Relaxed structures from a DFT study of Sn on C's site at the perfect 60° dislocation in C (Fd-3m)

They can include metastable forms and reference structures, such as a clean host or a free molecule. Learned potentials proposed many of the starting structures, and made any amorphous part.

The defect in the dipole's cell (C575Sn, charge +1, net moment 1 μB), relaxed in r2SCAN:
576
Lattice="12.0139 -12.4428 -0.6618 14.2418 12.4428 0.4701 0 0 10.0687" pbc="T T T"
C 15.638 -0.216 -0.074
C 16.986 0.362 -0.092
C 12.988 -10.641 0.025
C 14.51 -10.138 0.042
C 10.169 -2.404 0.028
C 14.467 -2.335 0.016
C 11.542 -1.85 -0.012
C 15.875 -1.771 0.01
C 10.166 -10.09 0.06
C 10.259 -8.555 0.099
C 14.613 -8.589 0.075
C 16.125 -8.099 0.106
C 11.713 -8.047 0.081
C 11.744 -6.505 0.09
C 16.139 -6.524 0.111
C 8.884 -6.012 0.148
C 13.192 -5.985 0.08
C 8.869 -4.511 0.131
C 13.155 -4.431 0.063
C 17.601 -4.422 0.136
C 10.264 -3.951 0.08
C 14.593 -3.898 0.061
C 7.421 -2.124 0.141
Sn 19.245 -2.048 0.092
C 7.451 -6.495 0.222
C 17.617 -6.008 0.151
C 19.124 -4.042 0.192
C 7.204 -0.685 0.197
C 6.019 -4.048 0.326
C 4.587 -4.476 0.395
C 6.043 -2.592 0.36
C 21.151 -1.568 0.352
C 25.525 -0.257 0.432
C 21.292 -0.067 0.383
C 22.754 0.353 0.44
C 3.339 -1.869 0.522
C 22.96 1.879 0.545
C 3.578 -0.316 0.632
C 0.776 0.255 0.637
C 5.085 0.115 0.695
C 20.219 2.575 0.706
C 20.241 4.032 0.739
C 21.676 4.463 0.671
C 5.442 1.656 0.754
C 18.809 6.481 0.844
C 19.045 0.652 0.871
C 7.198 2.144 0.904
C 18.838 2.101 0.921
C 7.138 3.767 0.883
C 8.645 4.344 0.931
C 17.386 4.497 0.933
C 8.624 5.945 0.914
C 17.375 5.999 0.917
C 10.328 1.778 1.044
C 11.754 2.334 1.045
C 16.066 2.406 1.037
C 11.652 3.891 1.002
C 15.984 3.947 0.984
C 13.093 4.424 1.001
C 13.066 5.977 0.985
C 10.118 6.487 0.955
C 14.518 6.499 0.975
C 14.56 8.042 0.986
C 10.151 8.072 0.963
C 11.672 8.574 0.994
C 16.018 8.552 0.968
C 11.807 10.13 1.029
C 16.126 10.094 1.008
C 13.314 10.636 1.044
C 9.228 -0.342 1.145
C 10.579 0.222 1.13
C 14.688 1.851 1.074
C 13.497 -0.258 1.179
C 17.798 -0.071 1.247
C 14.884 0.294 1.163
C 10.828 -10.622 1.297
C 12.311 -10.115 1.296
C 12.415 -8.568 1.329
C 13.899 -8.059 1.334
C 13.925 -6.502 1.342
C 10.993 -4.454 1.339
C 15.359 -4.41 1.339
C 12.408 -3.918 1.313
C 12.296 -2.361 1.267
C 16.668 -2.268 1.344
C 9.441 -1.921 1.283
C 13.693 -1.82 1.252
C 9.563 -8.034 1.378
C 9.592 -6.516 1.391
C 18.388 -6.526 1.442
C 11.023 -5.993 1.356
C 15.398 -5.988 1.356
C 8.165 -4.054 1.417
C 16.826 -3.865 1.364
C 8.127 -2.587 1.359
C 6.732 -6.007 1.522
C 6.737 -4.532 1.534
C 19.883 -4.399 1.488
C 21.443 -3.83 1.547
C 17.993 -1.567 1.523
C 21.623 -2.228 1.611
C 20.54 0.525 1.594
C 3.896 -3.945 1.691
C 3.966 -2.428 1.74
C 5.367 -2.016 1.702
C 23.162 -1.773 1.655
C 23.372 -0.217 1.691
C 24.872 0.273 1.708
C 22.29 2.416 1.84
C 7.13 -0.627 1.897
C 5.665 -0.5 1.935
C 1.434 -0.274 1.888
C 2.951 0.224 1.912
C 20.858 1.998 1.875
C 22.363 3.933 1.892
C 3.181 1.765 1.962
C 4.771 2.234 2.01
C 4.848 3.806 2.041
C 6.379 4.299 2.111
C 19.525 4.508 2.054
C 19.527 5.987 2.065
C 8.034 1.678 2.227
C 18.16 2.487 2.238
C 9.421 3.844 2.221
C 18.111 4.002 2.178
C 10.888 4.399 2.243
C 15.253 4.451 2.243
C 10.859 5.97 2.228
C 15.233 5.988 2.226
C 7.881 6.455 2.168
C 12.336 6.492 2.242
C 16.666 6.51 2.191
C 16.702 8.026 2.204
C 8.337 0.147 2.303
C 12.528 1.82 2.33
C 16.809 1.922 2.316
C 9.515 2.279 2.26
C 13.932 2.361 2.315
C 13.836 3.914 2.268
C 12.377 8.049 2.253
C 13.864 8.561 2.257
C 13.986 10.111 2.293
C 15.468 10.62 2.292
C 11.336 -0.288 2.424
C 12.723 0.259 2.409
C 12.988 -10.64 2.543
C 10.171 -2.406 2.55
C 14.461 -2.333 2.544
C 11.543 -1.851 2.511
C 15.681 -0.214 2.465
C 17.062 0.401 2.461
C 10.155 -10.098 2.574
C 14.51 -10.135 2.56
C 10.253 -8.558 2.615
C 14.614 -8.584 2.592
C 16.13 -8.091 2.624
C 11.711 -8.05 2.598
C 11.742 -6.506 2.607
C 16.145 -6.509 2.629
C 13.191 -5.986 2.597
C 13.154 -4.431 2.58
C 10.264 -3.953 2.602
C 14.59 -3.899 2.58
C 7.384 -2.046 2.571
C 15.866 -1.781 2.553
C 7.449 -6.501 2.741
C 8.884 -6.017 2.674
C 17.636 -5.983 2.67
C 8.87 -4.519 2.659
C 17.601 -4.371 2.65
C 19.098 -3.799 2.691
C 18.992 -2.152 2.695
C 6.022 -4.029 2.838
C 20.87 -1.646 2.832
C 4.59 -4.467 2.909
C 6.041 -2.555 2.862
C 21.116 -0.117 2.876
C 22.695 0.325 2.943
C 3.347 -1.87 3.046
C 25.527 -0.257 2.953
C 22.935 1.866 3.058
C 3.604 -0.322 3.165
C 5.186 0.115 3.232
C 0.773 0.255 3.156
C 20.221 2.542 3.239
C 21.673 4.455 3.191
C 5.475 1.658 3.277
C 20.239 4.016 3.262
C 7.194 2.138 3.423
C 7.14 3.766 3.405
C 17.384 4.507 3.44
C 8.622 5.941 3.439
C 17.375 6.006 3.426
C 18.811 6.488 3.358
C 18.873 2.03 3.526
C 11.649 3.89 3.52
C 15.982 3.953 3.499
C 8.646 4.341 3.455
C 13.091 4.424 3.519
C 13.065 5.977 3.503
C 10.114 6.489 3.474
C 14.518 6.499 3.493
C 14.56 8.043 3.505
C 10.141 8.076 3.48
C 11.668 8.575 3.514
C 16.019 8.551 3.487
C 16.129 10.094 3.53
C 10.531 0.221 3.636
C 10.317 1.775 3.559
C 14.688 1.852 3.588
C 11.749 2.331 3.563
C 16.064 2.413 3.553
C 11.807 10.131 3.557
C 13.315 10.635 3.568
C 9.139 -0.363 3.653
C 13.499 -0.257 3.69
C 14.884 0.291 3.676
C 10.82 -10.625 3.812
C 12.308 -10.116 3.813
C 12.413 -8.569 3.846
C 12.407 -3.92 3.831
C 12.295 -2.362 3.785
C 16.704 -2.291 3.84
C 9.421 -1.907 3.792
C 13.69 -1.822 3.771
C 17.9 -0.147 3.803
C 13.898 -8.059 3.851
C 9.565 -8.036 3.896
C 9.594 -6.521 3.909
C 13.924 -6.502 3.859
C 11.023 -5.995 3.874
C 15.398 -5.985 3.873
C 10.994 -4.456 3.856
C 15.356 -4.412 3.856
C 8.146 -4.016 3.92
C 16.821 -3.862 3.878
C 8.09 -2.502 3.86
C 18.194 -1.688 3.889
C 18.39 -6.508 3.954
C 6.732 -6 4.035
C 6.733 -4.522 4.046
C 19.873 -4.316 3.988
C 21.416 -3.817 4.06
C 21.517 -2.241 4.099
C 23.12 -1.769 4.147
C 3.904 -3.942 4.21
C 5.412 -2.008 4.227
C 23.342 -0.226 4.196
C 24.86 0.272 4.218
C 20.608 0.49 4.167
C 19.129 0.609 4.197
C 3.988 -2.422 4.262
C 1.431 -0.273 4.4
C 2.942 0.224 4.42
C 20.899 2.004 4.398
C 22.305 2.419 4.362
C 22.369 3.934 4.41
C 5.762 -0.535 4.514
C 3.18 1.768 4.473
C 4.774 2.239 4.523
C 4.85 3.813 4.556
C 6.38 4.307 4.626
C 19.522 4.518 4.566
C 19.528 5.993 4.578
C 18.126 2.574 4.738
C 9.417 3.84 4.739
C 18.091 4.041 4.681
C 10.856 5.972 4.745
C 15.235 5.988 4.744
C 7.865 6.49 4.663
C 16.669 6.506 4.709
C 16.706 8.026 4.723
C 8.033 1.655 4.756
C 12.528 1.82 4.845
C 16.801 1.921 4.813
C 9.514 2.27 4.78
C 13.933 2.361 4.83
C 13.837 3.914 4.785
C 10.886 4.398 4.761
C 15.255 4.452 4.76
C 12.334 6.492 4.76
C 12.373 8.049 4.77
C 13.862 8.561 4.775
C 13.985 10.111 4.81
C 15.466 10.62 4.808
C 11.334 -0.289 4.932
C 8.389 0.104 4.891
C 12.723 0.26 4.916
C 14.47 -2.339 5.049
C 11.538 -1.85 5.023
C 15.893 -1.786 5.048
C 15.652 -0.224 4.963
C 17.008 0.343 4.951
C 12.988 -10.64 5.059
C 10.155 -10.1 5.094
C 14.512 -10.136 5.077
C 10.253 -8.56 5.133
C 14.615 -8.584 5.109
C 11.71 -8.05 5.115
C 16.132 -8.09 5.141
C 11.741 -6.507 5.125
C 16.146 -6.506 5.146
C 13.191 -5.987 5.114
C 13.152 -4.432 5.097
C 10.262 -3.951 5.114
C 14.589 -3.901 5.094
C 10.167 -2.404 5.062
C 8.883 -6.012 5.182
C 17.638 -5.976 5.185
C 8.868 -4.511 5.165
C 17.603 -4.365 5.165
C 19.11 -3.781 5.21
C 19.033 -2.161 5.18
C 7.421 -2.124 5.175
C 7.204 -0.685 5.231
C 7.451 -6.495 5.256
C 4.588 -4.476 5.429
C 6.019 -4.048 5.361
C 6.043 -2.592 5.394
C 20.849 -1.656 5.353
C 21.192 -0.121 5.409
C 25.52 -0.258 5.466
C 22.707 0.313 5.472
C 3.34 -1.869 5.556
C 22.938 1.862 5.579
C 3.579 -0.316 5.666
C 5.086 0.115 5.729
C 0.775 0.255 5.671
C 20.219 2.578 5.74
C 21.675 4.463 5.705
C 5.443 1.657 5.789
C 20.241 4.034 5.773
C 19.05 0.669 5.9
C 7.197 2.145 5.938
C 7.138 3.771 5.917
C 8.614 5.963 5.946
C 18.809 6.482 5.878
C 18.836 2.109 5.956
C 11.651 3.892 6.036
C 15.984 3.948 6.016
C 8.641 4.349 5.965
C 13.092 4.425 6.035
C 17.385 4.499 5.967
C 13.066 5.977 6.019
C 17.376 6 5.952
C 10.109 6.497 5.988
C 14.518 6.499 6.01
C 14.561 8.042 6.02
C 10.131 8.083 5.996
C 11.658 8.577 6.027
C 16.019 8.551 6.002
C 16.128 10.094 6.042
C 10.328 1.777 6.078
C 14.689 1.85 6.104
C 11.753 2.334 6.079
C 16.067 2.408 6.064
C 11.781 10.131 6.06
C 13.307 10.637 6.077
C 9.227 -0.342 6.179
C 13.496 -0.259 6.209
C 17.843 -0.103 6.23
C 10.578 0.221 6.164
C 14.886 0.291 6.192
C 10.823 -10.625 6.329
C 12.309 -10.115 6.329
C 12.405 -3.919 6.346
C 12.292 -2.362 6.297
C 16.699 -2.283 6.336
C 9.44 -1.922 6.318
C 13.689 -1.823 6.279
C 18.185 -1.668 6.334
C 12.414 -8.568 6.362
C 13.899 -8.059 6.368
C 9.561 -8.036 6.412
C 9.591 -6.517 6.425
C 13.925 -6.502 6.375
C 11.022 -5.994 6.39
C 15.398 -5.984 6.389
C 10.992 -4.455 6.373
C 15.356 -4.41 6.37
C 16.82 -3.859 6.388
C 8.126 -2.587 6.394
C 18.389 -6.509 6.469
C 19.87 -4.317 6.506
C 8.165 -4.054 6.452
C 6.731 -6.007 6.556
C 6.737 -4.532 6.568
C 21.415 -3.818 6.586
C 21.518 -2.244 6.617
C 20.514 0.522 6.625
C 3.896 -3.945 6.725
C 5.368 -2.016 6.736
C 23.126 -1.77 6.661
C 23.353 -0.226 6.715
C 24.865 0.271 6.737
C 3.967 -2.428 6.775
C 7.13 -0.627 6.932
C 1.435 -0.274 6.92
C 2.952 0.224 6.945
C 20.855 1.996 6.906
C 22.284 2.412 6.873
C 22.362 3.931 6.925
C 5.665 -0.5 6.969
C 3.182 1.767 6.995
C 4.773 2.236 7.043
C 4.85 3.811 7.074
C 6.379 4.305 7.142
C 19.525 4.509 7.088
C 19.527 5.987 7.099
C 18.11 4.004 7.213
C 7.864 6.489 7.177
C 16.666 6.51 7.225
C 16.702 8.026 7.239
C 8.337 0.147 7.337
C 8.033 1.677 7.26
C 16.811 1.916 7.325
C 9.515 2.278 7.292
C 13.932 2.36 7.346
C 18.159 2.491 7.268
C 9.42 3.843 7.251
C 13.836 3.914 7.301
C 10.887 4.4 7.275
C 15.254 4.45 7.276
C 10.857 5.973 7.259
C 15.234 5.987 7.26
C 12.335 6.493 7.274
C 12.374 8.049 7.282
C 13.863 8.561 7.288
C 13.987 10.111 7.321
C 15.47 10.62 7.322
C 12.722 0.258 7.44
C 12.528 1.819 7.363
C 11.542 -1.851 7.543
C 15.865 -1.78 7.545
C 11.336 -0.289 7.456
C 15.68 -0.214 7.48
C 17.068 0.397 7.451
C 12.988 -10.64 7.575
C 10.156 -10.098 7.606
C 14.51 -10.135 7.593
C 10.253 -8.558 7.648
C 14.614 -8.584 7.625
C 11.711 -8.05 7.631
C 11.742 -6.506 7.641
C 13.191 -5.986 7.631
C 13.153 -4.431 7.613
C 10.264 -3.954 7.637
C 14.589 -3.899 7.608
C 10.171 -2.406 7.584
C 14.458 -2.333 7.553
C 18.935 -2.154 7.64
C 7.384 -2.046 7.605
C 16.13 -8.091 7.657
C 16.144 -6.509 7.662
C 8.884 -6.017 7.708
C 17.633 -5.984 7.7
C 8.87 -4.519 7.693
C 17.594 -4.374 7.678
C 19.083 -3.798 7.72
C 7.449 -6.501 7.775
C 4.589 -4.467 7.944
C 6.022 -4.029 7.873
C 6.041 -2.555 7.896
C 20.9 -1.636 7.872
C 21.121 -0.112 7.907
C 25.529 -0.257 7.979
C 22.699 0.327 7.973
C 3.347 -1.87 8.08
C 22.936 1.867 8.089
C 3.604 -0.322 8.199
C 0.774 0.255 8.186
C 21.673 4.454 8.225
C 5.186 0.115 8.266
C 5.475 1.658 8.311
C 20.22 2.541 8.272
C 20.238 4.015 8.296
C 7.14 3.766 8.435
C 18.81 6.488 8.393
C 7.193 2.138 8.455
C 15.984 3.948 8.53
C 8.646 4.341 8.476
C 17.384 4.506 8.474
C 8.623 5.939 8.454
C 13.065 5.977 8.536
C 17.375 6.005 8.461
C 10.115 6.488 8.503
C 14.518 6.498 8.526
C 14.561 8.042 8.537
C 10.142 8.076 8.511
C 11.669 8.574 8.54
C 16.019 8.551 8.52
C 10.317 1.775 8.592
C 14.688 1.851 8.618
C 18.872 2.029 8.559
C 11.75 2.33 8.596
C 16.065 2.407 8.579
C 11.65 3.89 8.553
C 13.092 4.423 8.552
C 11.811 10.13 8.566
C 16.129 10.094 8.563
C 13.317 10.635 8.587
C 17.98 -1.587 8.687
C 9.139 -0.363 8.687
C 13.498 -0.257 8.719
C 10.532 0.22 8.67
C 14.882 0.293 8.701
C 10.826 -10.622 8.844
C 12.31 -10.115 8.845
C 12.297 -2.362 8.816
C 16.647 -2.273 8.826
C 9.422 -1.907 8.826
C 13.694 -1.82 8.796
C 17.836 -0.103 8.76
C 12.414 -8.568 8.879
C 13.898 -8.06 8.885
C 9.567 -8.034 8.93
C 9.595 -6.52 8.943
C 13.924 -6.503 8.892
C 11.025 -5.994 8.908
C 15.396 -5.989 8.906
C 10.995 -4.455 8.89
C 15.357 -4.413 8.889
C 12.409 -3.919 8.864
C 16.82 -3.865 8.904
C 8.091 -2.503 8.895
C 18.387 -6.523 8.982
C 19.886 -4.401 9.013
C 8.146 -4.016 8.954
C 6.732 -6.001 9.069
C 6.733 -4.523 9.08
C 21.447 -3.83 9.101
C 21.64 -2.223 9.124
C 3.904 -3.942 9.244
C 23.17 -1.772 9.159
C 23.367 -0.217 9.222
C 24.871 0.274 9.247
C 20.627 0.494 9.203
C 19.124 0.592 9.222
C 3.987 -2.422 9.296
C 5.411 -2.008 9.262
C 1.431 -0.273 9.432
C 20.901 2.007 9.432
C 22.31 2.422 9.395
C 22.371 3.936 9.443
C 5.761 -0.534 9.548
C 2.941 0.224 9.454
C 3.179 1.766 9.507
C 4.772 2.237 9.556
C 4.848 3.808 9.589
C 19.522 4.516 9.6
C 19.528 5.992 9.613
C 18.092 4.037 9.716
C 6.378 4.302 9.657
C 7.881 6.455 9.673
C 16.669 6.506 9.743
C 8.033 1.655 9.789
C 16.796 1.922 9.848
C 9.514 2.271 9.812
C 18.126 2.568 9.773
C 9.418 3.84 9.77
C 13.837 3.913 9.819
C 10.887 4.397 9.793
C 15.256 4.449 9.794
C 10.859 5.969 9.777
C 15.235 5.986 9.778
C 12.336 6.491 9.792
C 12.377 8.048 9.8
C 16.706 8.026 9.757
C 13.863 8.561 9.806
C 13.984 10.11 9.839
C 15.465 10.62 9.84
C 8.39 0.105 9.925
C 12.724 0.26 9.95
C 12.529 1.819 9.879
C 13.934 2.36 9.864
C 11.336 -0.289 9.966
